Relaxed point defects in PtGe64 (R-3m)

Each is one defect in a periodic cell, named by the atoms that it adds and removes. Nearby atoms may have rearranged, and its site needn't be the most stable one. Unless it was free, the lattice is the bulk crystal's, which may come from another functional.

One interstitial Rh atom (Ge64PtRh, charge +3), loosely relaxed in r2SCAN:
66
Lattice="-8.0598 -4.6533 -6.5814 -8.0598 4.6533 6.5814 0 9.3066 -6.5814" pbc="T T T"
Ge -8.056 2.437 -10.291
Ge -10.103 5.862 -10.265
Ge -6.017 5.862 -10.265
Ge -8.06 4.736 -9.494
Rh -8.063 1.1 -8.216
Ge -13.9 8.161 -7.062
Ge -2.22 8.162 -7.062
Ge -8.063 -2.287 -7.037
Ge -12.1 4.649 -6.979
Ge -8.061 4.645 -7.031
Ge -4.021 4.649 -6.979
Ge -10.077 8.147 -6.973
Ge -6.045 8.147 -6.973
Ge -10.101 1.22 -6.861
Ge -6.019 1.22 -6.861
Ge -10.074 3.546 -6.152
Ge -6.048 3.546 -6.151
Ge -8.061 6.966 -6.175
Ge -12.059 6.924 -6.091
Ge -4.063 6.925 -6.091
Ge -8.056 -0.095 -6.017
Ge -14.094 3.446 -3.779
Ge -2.029 3.444 -3.781
Ge -12.067 -0.006 -3.747
Ge -4.056 -0.007 -3.747
Ge -10.077 3.525 -3.701
Ge -6.045 3.525 -3.701
Ge -8.061 6.987 -3.72
Ge -10.085 10.479 -3.725
Ge -6.034 10.479 -3.725
Ge -8.062 0.045 -3.564
Ge -12.079 7.029 -3.619
Ge -4.041 7.028 -3.619
Ge -12.08 2.311 -2.961
Ge -4.042 2.31 -2.96
Ge -14.056 5.729 -2.957
Ge -2.064 5.727 -2.959
Ge -10.101 -1.148 -2.857
Ge -6.022 -1.147 -2.857
Ge -8.061 2.391 -2.858
Ge -10.058 5.822 -2.859
Ge -6.063 5.822 -2.859
Ge -8.059 9.321 -2.95
Ge -12.088 9.356 -2.847
Ge -4.032 9.355 -2.847
Ge -12.055 2.344 -0.51
Ge -4.068 2.344 -0.509
Ge -8.06 9.22 -0.494
Ge -8.061 2.345 -0.394
Ge -10.056 5.797 -0.418
Ge -6.064 5.798 -0.418
Pt -8.059 13.836 -0.029
Ge -10.079 1.156 0.399
Ge -6.043 1.156 0.399
Ge -12.072 4.627 0.358
Ge -4.048 4.628 0.359
Ge -10.082 8.114 0.359
Ge -6.039 8.115 0.36
Ge -13.979 1.183 0.459
Ge -2.142 1.185 0.458
Ge -8.06 4.651 0.457
Ge -8.064 11.45 0.47
Ge -8.061 4.673 2.923
Ge -10.102 3.492 3.651
Ge -6.02 3.492 3.651
Ge -8.061 7.034 3.68

One interstitial Rh atom (Ge64PtRh, charge +1), loosely relaxed in r2SCAN:
66
Lattice="-8.0598 -4.6533 -6.5814 -8.0598 4.6533 6.5814 0 9.3066 -6.5814" pbc="T T T"
Ge -8.056 2.306 -10.275
Ge -10.099 5.731 -10.173
Ge -5.994 5.806 -10.221
Ge -8.026 4.627 -9.453
Ge -8.162 -2.156 -7.115
Ge -2.121 8.135 -7.092
Ge -10.062 8.158 -7.064
Ge -10.082 1.134 -7.022
Ge -6.021 1.218 -7.036
Ge -4.019 4.635 -6.977
Ge -8.059 4.655 -7.001
Ge -13.927 8.037 -7.041
Ge -6.017 8.132 -6.973
Ge -12.075 4.591 -6.941
Ge -10.038 3.456 -6.164
Ge -6.053 3.52 -6.179
Ge -8.06 6.987 -6.203
Rh -10.193 -1.21 -6.095
Ge -7.935 0.045 -6.068
Ge -11.971 6.903 -6.117
Ge -4.039 6.935 -6.114
Ge -2.026 3.502 -3.754
Ge -12.107 0.01 -3.739
Ge -4.043 0.012 -3.734
Ge -14.109 3.49 -3.74
Ge -10.056 3.473 -3.708
Ge -6.068 3.484 -3.733
Ge -12.064 6.973 -3.667
Ge -8.073 6.985 -3.743
Ge -4.01 6.97 -3.664
Ge -10.082 10.469 -3.73
Ge -6.019 10.454 -3.704
Ge -8.001 -0.009 -3.634
Ge -10.073 -1.18 -2.976
Ge -12.093 2.336 -2.921
Ge -8.051 2.327 -2.852
Ge -4.044 2.343 -2.946
Ge -14.1 5.801 -2.905
Ge -10.052 5.795 -2.873
Ge -6.059 5.814 -2.93
Ge -1.997 5.798 -2.878
Ge -8.059 9.315 -2.935
Ge -5.996 -1.175 -2.839
Ge -12.051 9.295 -2.84
Ge -4.06 9.272 -2.794
Ge -12.071 2.4 -0.473
Ge -4.174 2.51 -0.519
Ge -6.183 5.908 -0.479
Ge -8.089 9.316 -0.481
Ge -8.042 2.327 -0.397
Ge -10.076 5.81 -0.413
Pt -16.031 0.124 -0.022
Ge -6.003 1.141 0.421
Ge -10.082 1.154 0.393
Ge -8.08 4.64 0.436
Ge -12.102 4.687 0.399
Ge -4.206 4.841 0.4
Ge -10.068 8.142 0.383
Ge -6.088 8.198 0.401
Ge -8.018 11.591 0.444
Ge -13.854 1.061 0.515
Ge -2.192 1.04 0.574
Ge -8.04 4.656 2.902
Ge -10.091 3.499 3.628
Ge -8.072 7.01 3.628
Ge -6.012 3.468 3.679

One interstitial Rh atom (Ge64PtRh, charge +2, atomic moments summing to 0.7 μB), loosely relaxed in r2SCAN:
66
Lattice="-8.0598 -4.6533 -6.5814 -8.0598 4.6533 6.5814 0 9.3066 -6.5814" pbc="T T T"
Ge -8.058 2.403 -10.285
Ge -10.101 5.865 -10.272
Ge -6.02 5.865 -10.272
Ge -8.06 4.715 -9.513
Rh -8.062 1.092 -8.244
Ge -13.914 8.153 -7.051
Ge -2.209 8.153 -7.051
Ge -8.061 -2.274 -7.027
Ge -8.06 4.622 -7.048
Ge -12.1 4.655 -6.981
Ge -4.022 4.655 -6.982
Ge -10.061 8.14 -6.98
Ge -6.061 8.139 -6.979
Ge -10.148 1.202 -6.907
Ge -5.973 1.203 -6.91
Ge -10.08 3.528 -6.17
Ge -6.041 3.527 -6.169
Ge -8.061 6.941 -6.168
Ge -12.049 6.937 -6.102
Ge -4.074 6.936 -6.101
Ge -8.061 -0.066 -6.038
Ge -14.083 3.464 -3.769
Ge -2.037 3.464 -3.77
Ge -12.067 -0.017 -3.733
Ge -4.054 -0.017 -3.733
Ge -10.076 3.525 -3.718
Ge -6.046 3.524 -3.717
Ge -8.06 6.979 -3.711
Ge -10.079 10.491 -3.726
Ge -6.042 10.49 -3.726
Ge -8.06 0.053 -3.6
Ge -12.068 7.049 -3.646
Ge -4.052 7.049 -3.645
Ge -12.077 2.308 -2.965
Ge -4.044 2.309 -2.966
Ge -10.086 -1.146 -2.855
Ge -6.035 -1.146 -2.855
Ge -8.062 2.394 -2.862
Ge -13.996 5.737 -2.902
Ge -2.125 5.736 -2.902
Ge -10.066 5.823 -2.854
Ge -6.054 5.822 -2.854
Ge -8.061 9.319 -2.946
Ge -12.083 9.37 -2.85
Ge -4.038 9.37 -2.849
Ge -12.046 2.334 -0.514
Ge -4.075 2.334 -0.515
Ge -8.061 9.223 -0.494
Ge -8.06 2.341 -0.398
Ge -10.062 5.795 -0.409
Ge -6.059 5.795 -0.409
Pt -8.06 13.829 -0.019
Ge -13.988 1.201 0.45
Ge -10.074 1.152 0.399
Ge -6.047 1.151 0.399
Ge -12.062 4.605 0.392
Ge -4.06 4.604 0.392
Ge -10.082 8.118 0.368
Ge -6.039 8.118 0.369
Ge -2.134 1.201 0.45
Ge -8.06 4.649 0.462
Ge -8.066 11.443 0.497
Ge -8.06 4.69 2.932
Ge -10.097 3.5 3.671
Ge -6.024 3.499 3.671
Ge -8.06 7.06 3.691
